Relaxed crystal structures

NdTi5Sb (I4mm), relaxed in r2SCAN:
{"group": "I4mm", "cell": {"a": 3.543, "c": 23.031}, "sites": [["Nd", "2a", 0, 0, 0], ["Ti", "2a", 0, 0, 0.149], ["Ti", "2a", 0, 0, 0.279], ["Ti", "2a", 0, 0, 0.5936], ["Ti", "2a", 0, 0, 0.7136], ["Ti", "2a", 0, 0, 0.8455], ["Sb", "2a", 0, 0, 0.4039]]}

NdTi5Sb (R3m), relaxed in r2SCAN:
{"group": "R3m", "cell": {"a": 4.629, "c": 24.695}, "sites": [["Ti", "3a", 0, 0, 0], ["Ti", "3a", 0, 0, 0.4209], ["Ti", "3a", 0, 0, 0.7172], ["Ti", "3a", 0, 0, 0.3119], ["Ti", "3a", 0, 0, 0.6115], ["Sb", "3a", 0, 0, 0.12], ["Nd", "3a", 0, 0, 0.8617]]}

NdTi5Sb (R3m), no spin, relaxed in r2SCAN:
{"group": "R3m", "cell": {"a": 4.592, "c": 24.454}, "sites": [["Ti", "3a", 0, 0, 0], ["Ti", "3a", 0, 0, 0.4245], ["Ti", "3a", 0, 0, 0.7127], ["Ti", "3a", 0, 0, 0.313], ["Ti", "3a", 0, 0, 0.6068], ["Sb", "3a", 0, 0, 0.1196], ["Nd", "3a", 0, 0, 0.8625]]}

NdTi5Sb (I4/mmm), relaxed in r2SCAN:
{"group": "I4/mmm", "cell": {"a": 4.22, "c": 32.788}, "sites": [["Ti", "4c", 0, 0.5, 0], ["Ti", "4e", 0, 0, 0.0613], ["Ti", "4e", 0, 0, 0.4387], ["Ti", "8g", 0, 0.5, 0.1194], ["Sb", "4e", 0, 0, 0.1823], ["Nd", "4e", 0, 0, 0.2868]]}

NdTi5Sb (R3m), relaxed in r2SCAN:
{"group": "R3m", "cell": {"a": 4.594, "c": 173.937}, "sites": [["Ti", "3a", 0, 0, 0.008], ["Ti", "3a", 0, 0, 0.0245], ["Ti", "3a", 0, 0, 0.0407], ["Ti", "3a", 0, 0, 0.0569], ["Ti", "3a", 0, 0, 0.073], ["Ti", "3a", 0, 0, 0.0892], ["Ti", "3a", 0, 0, 0.1054], ["Ti", "3a", 0, 0, 0.1216], ["Ti", "3a", 0, 0, 0.1377], ["Ti", "3a", 0, 0, 0.1539], ["Ti", "3a", 0, 0, 0.1699], ["Ti", "3a", 0, 0, 0.6681], ["Ti", "3a", 0, 0, 0.6834], ["Ti", "3a", 0, 0, 0.6993], ["Ti", "3a", 0, 0, 0.7155], ["Ti", "3a", 0, 0, 0.7316], ["Ti", "3a", 0, 0, 0.7478], ["Ti", "3a", 0, 0, 0.764], ["Ti", "3a", 0, 0, 0.7801], ["Ti", "3a", 0, 0, 0.7963], ["Ti", "3a", 0, 0, 0.8125], ["Ti", "3a", 0, 0, 0.8285], ["Ti", "3a", 0, 0, 0.8442], ["Ti", "3a", 0, 0, 0.3336], ["Ti", "3a", 0, 0, 0.3496], ["Ti", "3a", 0, 0, 0.3659], ["Ti", "3a", 0, 0, 0.3821], ["Ti", "3a", 0, 0, 0.3983], ["Ti", "3a", 0, 0, 0.4145], ["Ti", "3a", 0, 0, 0.4306], ["Ti", "3a", 0, 0, 0.4468], ["Ti", "3a", 0, 0, 0.463], ["Ti", "3a", 0, 0, 0.4792], ["Ti", "3a", 0, 0, 0.4955], ["Ti", "3a", 0, 0, 0.5116], ["Sb", "3a", 0, 0, 0.1861], ["Nd", "3a", 0, 0, 0.864], ["Sb", "3a", 0, 0, 0.5407], ["Nd", "3a", 0, 0, 0.218], ["Sb", "3a", 0, 0, 0.8949], ["Nd", "3a", 0, 0, 0.5722], ["Sb", "3a", 0, 0, 0.2492], ["Nd", "3a", 0, 0, 0.9263], ["Sb", "3a", 0, 0, 0.6035], ["Nd", "3a", 0, 0, 0.2805], ["Sb", "3a", 0, 0, 0.9578], ["Nd", "3a", 0, 0, 0.6346], ["Sb", "3a", 0, 0, 0.312], ["Nd", "3a", 0, 0, 0.9882]]}

NdTi5Sb (P21/m), relaxed in r2SCAN:
{"group": "P2_1/m", "cell": {"a": 8.933, "b": 4.534, "c": 44.946, "beta": 95.27}, "sites": [["Nd", "2e", 0.0417, 0.25, 0.3218], ["Nd", "2e", 0.1082, 0.25, 0.4645], ["Nd", "2e", 0.1735, 0.25, 0.6064], ["Nd", "2e", 0.541, 0.25, 0.3268], ["Nd", "2e", 0.6097, 0.25, 0.4657], ["Nd", "2e", 0.6745, 0.25, 0.6062], ["Ti", "2e", 0.014, 0.25, 0.8068], ["Ti", "2e", 0.0246, 0.25, 0.7376], ["Ti", "2e", 0.027, 0.25, 0.2345], ["Ti", "2e", 0.102, 0.25, 0.9586], ["Ti", "2e", 0.1136, 0.25, 0.8924], ["Ti", "2e", 0.1458, 0.25, 0.038], ["Ti", "2e", 0.2127, 0.25, 0.1878], ["Ti", "2e", 0.2336, 0.25, 0.1207], ["Ti", "2e", 0.2826, 0.25, 0.8451], ["Ti", "2e", 0.2944, 0.25, 0.2682], ["Ti", "2e", 0.2975, 0.25, 0.7786], ["Ti", "2e", 0.3824, 0.25, 0.9307], ["Ti", "2e", 0.3862, 0.25, 0.9998], ["Ti", "2e", 0.4063, 0.25, 0.0732], ["Ti", "2e", 0.4748, 0.25, 0.7339], ["Ti", "2e", 0.4877, 0.25, 0.2249], ["Ti", "2e", 0.5033, 0.25, 0.1584], ["Ti", "2e", 0.5529, 0.25, 0.8832], ["Ti", "2e", 0.5728, 0.25, 0.8162], ["Ti", "2e", 0.645, 0.25, 0.9662], ["Ti", "2e", 0.6741, 0.25, 0.0405], ["Ti", "2e", 0.6744, 0.25, 0.1101], ["Ti", "2e", 0.7492, 0.25, 0.7684], ["Ti", "2e", 0.7498, 0.25, 0.264], ["Ti", "2e", 0.7741, 0.25, 0.1952], ["Ti", "2e", 0.8278, 0.25, 0.9196], ["Ti", "2e", 0.8416, 0.25, 0.854], ["Ti", "2e", 0.8984, 0.25, 0.0017], ["Ti", "2e", 0.9446, 0.25, 0.1483], ["Ti", "2e", 0.9553, 0.25, 0.0818], ["Sb", "2e", 0.0755, 0.25, 0.3919], ["Sb", "2e", 0.1413, 0.25, 0.536], ["Sb", "2e", 0.2177, 0.25, 0.6876], ["Sb", "2e", 0.5763, 0.25, 0.3949], ["Sb", "2e", 0.642, 0.25, 0.5365], ["Sb", "2e", 0.7151, 0.25, 0.6915]]}
